Relaxed structures from a DFT study of P on Ge's site next to interstitial H in Ge (Fd-3m); at the measured lattice

They can include metastable forms, forms that only their symmetry keeps from distorting, and reference structures, such as a clean host or a free molecule. Many lattices were held, and may come from another functional. Learned potentials proposed many of the starting structures, and made any amorphous part.

A supercell with the defect (215 Ge, 1 H and 1 P atoms), relaxed in r2SCAN:
217
Lattice="-16.9712 0.0001 0 -0.0001 16.9732 0 0 0 -16.9735" pbc="T T T"
Ge -16.262 0.709 -16.263
Ge -10.611 0.669 -16.301
Ge -4.954 0.704 -16.269
Ge -13.434 3.537 -16.256
Ge -7.773 3.534 -16.272
Ge -2.125 3.534 -16.268
Ge -16.302 6.362 -16.301
Ge -10.612 6.36 -16.267
Ge -4.964 6.363 -16.253
Ge -13.437 9.2 -16.272
Ge -7.782 9.191 -16.258
Ge -2.126 9.195 -16.263
Ge -16.268 12.018 -16.269
Ge -10.609 12.009 -16.253
Ge -4.95 12.022 -16.265
Ge -13.438 14.848 -16.268
Ge -7.778 14.847 -16.263
Ge -2.122 14.851 -16.266
Ge -11.995 2.087 -14.886
Ge -6.362 2.122 -14.853
Ge -14.884 4.977 -14.886
Ge -9.174 4.961 -14.859
Ge -3.535 4.952 -14.852
Ge -12.011 7.798 -14.859
Ge -0.709 7.781 -14.859
Ge -14.849 10.61 -14.853
Ge -3.538 10.61 -14.852
Ge -12.019 13.438 -14.852
Ge -6.363 13.435 -14.852
Ge -0.707 13.435 -14.855
Ge -9.192 16.264 -14.859
Ge -3.538 16.266 -14.855
Ge -0.704 2.127 -14.848
Ge -6.381 7.781 -14.829
Ge -9.192 10.591 -14.829
Ge -14.844 16.269 -14.848
Ge -10.534 3.478 -13.495
Ge -13.494 6.439 -13.496
Ge -13.435 0.715 -13.433
Ge -7.773 0.701 -13.438
Ge -2.125 0.704 -13.439
Ge -16.255 3.536 -13.434
Ge -4.948 3.534 -13.438
H -13.354 3.618 -13.369
Ge -7.803 6.365 -13.398
Ge -2.121 6.367 -13.437
Ge -16.271 9.2 -13.438
Ge -10.607 9.169 -13.398
Ge -4.951 9.194 -13.432
Ge -13.438 12.025 -13.438
Ge -7.778 12.021 -13.432
Ge -2.125 12.023 -13.436
Ge -16.267 14.848 -13.439
Ge -4.949 14.847 -13.436
Ge -10.605 14.851 -13.437
Ge -12.432 4.54 -12.438
Ge -14.883 2.088 -11.994
Ge -9.172 2.118 -12.013
Ge -3.534 2.123 -12.023
Ge -0.708 4.946 -12.03
Ge -6.355 4.953 -12.023
Ge -14.854 7.8 -12.013
Ge -3.532 7.782 -12.023
Ge -12.019 10.617 -12.023
Ge -6.372 10.601 -12.022
Ge -0.709 10.612 -12.025
Ge -14.849 13.439 -12.023
Ge -9.19 13.44 -12.023
Ge -3.548 13.425 -12.023
Ge -0.73 16.243 -12.025
Ge -12.025 16.265 -12.03
Ge -6.361 16.264 -12.025
Ge -9.226 7.746 -11.926
Ge -16.3 0.671 -10.609
Ge -10.612 0.707 -10.613
Ge -4.964 0.72 -10.609
Ge -2.121 3.535 -10.606
Ge -7.802 3.576 -10.606
P -10.643 6.33 -10.638
Ge -16.264 6.36 -10.613
Ge -4.947 6.368 -10.605
Ge -13.395 9.17 -10.606
Ge -7.777 9.195 -10.585
Ge -2.119 9.193 -10.606
Ge -16.251 12.009 -10.609
Ge -10.604 12.026 -10.605
Ge -4.96 12.013 -10.604
Ge -2.137 14.836 -10.607
Ge -13.436 14.852 -10.606
Ge -7.779 14.854 -10.607
Ge -13.49 3.481 -10.534
Ge -12.011 2.117 -9.176
Ge -6.382 2.146 -9.193
Ge -0.709 2.116 -9.195
Ge -14.855 4.961 -9.176
Ge -9.224 5.048 -9.225
Ge -3.533 4.953 -9.194
Ge -11.924 7.748 -9.225
Ge -6.348 7.789 -9.186
Ge -0.701 7.778 -9.197
Ge -14.825 10.591 -9.193
Ge -9.183 10.624 -9.186
Ge -3.53 10.612 -9.194
Ge -12.019 13.44 -9.194
Ge -6.361 13.443 -9.194
Ge -0.699 13.43 -9.197
Ge -14.856 16.264 -9.195
Ge -9.194 16.272 -9.197
Ge -3.543 16.275 -9.198
Ge -13.439 0.7 -7.774
Ge -7.782 0.714 -7.781
Ge -2.127 0.708 -7.778
Ge -16.271 3.533 -7.774
Ge -4.951 3.54 -7.778
Ge -10.605 3.572 -7.801
Ge -13.399 6.367 -7.8
Ge -7.778 6.388 -7.776
Ge -2.119 6.365 -7.779
Ge -16.258 9.191 -7.781
Ge -10.584 9.195 -7.776
Ge -4.939 9.201 -7.771
Ge -13.432 12.022 -7.778
Ge -7.771 12.034 -7.771
Ge -2.118 12.023 -7.779
Ge -16.263 14.846 -7.778
Ge -10.606 14.854 -7.779
Ge -4.949 14.856 -7.779
Ge -14.85 2.122 -6.365
Ge -9.19 2.145 -6.382
Ge -3.538 2.123 -6.365
Ge -0.71 4.949 -6.364
Ge -12.02 4.952 -6.359
Ge -6.372 4.953 -6.375
Ge -14.826 7.782 -6.382
Ge -3.529 7.781 -6.363
Ge -12.019 10.6 -6.375
Ge -6.359 10.613 -6.361
Ge -0.702 10.608 -6.368
Ge -14.848 13.435 -6.365
Ge -9.191 13.444 -6.363
Ge -3.532 13.44 -6.366
Ge -12.023 16.263 -6.364
Ge -6.365 16.271 -6.368
Ge -0.708 16.265 -6.37
Ge -9.182 7.79 -6.348
Ge -16.268 0.704 -4.954
Ge -10.609 0.719 -4.963
Ge -16.252 6.363 -4.963
Ge -4.961 6.369 -4.96
Ge -10.603 12.012 -4.96
Ge -4.951 0.707 -4.95
Ge -13.438 3.534 -4.947
Ge -7.778 3.54 -4.949
Ge -2.125 3.535 -4.949
Ge -10.605 6.367 -4.946
Ge -13.432 9.195 -4.949
Ge -7.771 9.201 -4.937
Ge -2.117 9.194 -4.949
Ge -16.264 12.022 -4.95
Ge -4.947 12.025 -4.947
Ge -13.437 14.848 -4.949
Ge -7.778 14.856 -4.949
Ge -2.121 14.852 -4.949
Ge -3.547 4.952 -3.55
Ge -12.02 13.426 -3.55
Ge -12.02 2.122 -3.537
Ge -6.363 2.123 -3.539
Ge -0.707 2.12 -3.539
Ge -14.849 4.952 -3.537
Ge -9.191 4.952 -3.534
Ge -12.02 7.781 -3.534
Ge -6.36 7.781 -3.531
Ge -0.698 7.778 -3.545
Ge -14.849 10.61 -3.539
Ge -9.191 10.612 -3.531
Ge -3.533 10.609 -3.535
Ge -6.364 13.44 -3.535
Ge -0.706 13.438 -3.537
Ge -14.852 16.266 -3.54
Ge -9.194 16.275 -3.545
Ge -3.535 16.267 -3.537
Ge -13.438 0.704 -2.124
Ge -7.779 0.709 -2.125
Ge -2.122 0.706 -2.121
Ge -16.267 3.533 -2.124
Ge -10.606 3.534 -2.12
Ge -4.949 3.535 -2.125
Ge -13.438 6.366 -2.12
Ge -7.779 6.365 -2.118
Ge -2.139 6.365 -2.137
Ge -16.262 9.194 -2.125
Ge -10.606 9.193 -2.118
Ge -4.949 9.194 -2.115
Ge -13.437 12.024 -2.125
Ge -7.778 12.024 -2.115
Ge -2.121 12.023 -2.121
Ge -10.606 14.834 -2.137
Ge -16.265 14.851 -2.121
Ge -4.95 14.852 -2.121
Ge -14.844 2.127 -0.706
Ge -9.193 2.116 -0.709
Ge -3.537 2.12 -0.709
Ge -12.026 4.945 -0.71
Ge -6.36 4.949 -0.712
Ge -0.731 4.95 -0.734
Ge -14.856 7.779 -0.709
Ge -9.193 7.779 -0.703
Ge -3.542 7.778 -0.7
Ge -12.022 10.612 -0.712
Ge -6.365 10.608 -0.703
Ge -0.709 10.605 -0.711
Ge -14.851 13.436 -0.709
Ge -9.194 13.431 -0.7
Ge -3.535 13.438 -0.708
Ge -12.022 16.242 -0.734
Ge -6.367 16.265 -0.71
Ge -0.704 16.269 -0.706
